Relaxed structures from a DFT study of gaseous Fe(OAc)2; name: bis(acetato)iron

They can include metastable forms and fragments. An ion may have rearranged or come apart. Learned potentials proposed many of the starting structures.

The neutral form of Fe(OAc)2 (4 C, 1 Fe, 6 H and 4 O atoms, quintet), relaxed in ωB97X-D3(BJ):
15
pbc="F F F"
Fe -0.016 0.016 -0.003
O 1.716 0.713 -0.892
C 1.107 0.736 -2.009
C 1.816 1.149 -3.267
O -0.112 0.37 -2.036
H 2.635 1.841 -3.037
H 1.106 1.593 -3.977
H 2.243 0.245 -3.728
O -1.149 0.512 1.65
C -1.138 -0.713 2
C -1.812 -1.156 3.267
O -0.517 -1.542 1.261
H -2.051 -2.225 3.223
H -2.712 -0.554 3.448
H -1.114 -0.984 4.101

The cation of Fe(OAc)2 (4 C, 1 Fe, 6 H and 4 O atoms, charge +1, sextet), relaxed in ωB97X-D3(BJ):
15
pbc="F F F"
Fe -0.011 0.013 -0.002
O 1.622 0.719 -0.757
C 1.065 0.705 -1.921
C 1.761 1.121 -3.158
O -0.149 0.268 -1.911
H 2.606 1.779 -2.921
H 1.049 1.597 -3.846
H 2.143 0.206 -3.644
O -1.12 0.537 1.491
C -1.092 -0.681 1.914
C -1.764 -1.121 3.156
O -0.4 -1.475 1.168
H -2.032 -2.183 3.088
H -2.637 -0.488 3.36
H -1.042 -0.996 3.982

The anion of Fe(OAc)2 (4 C, 1 Fe, 6 H and 4 O atoms, charge -1, quartet), relaxed in ωB97X-D3(BJ):
15
pbc="F F F"
Fe -0.001 -0.026 -0.017
O 2.134 2.117 -1.279
C 1.637 1.279 -2.028
C 2.001 1.254 -3.514
O 0.791 0.355 -1.698
H 2.722 2.048 -3.753
H 1.089 1.382 -4.117
H 2.427 0.271 -3.771
O -0.792 -0.402 1.664
C -1.664 -1.288 2.025
C -1.983 -1.238 3.52
O -2.216 -2.112 1.299
H -2.74 -1.989 3.785
H -2.342 -0.232 3.787
H -1.061 -1.418 4.097
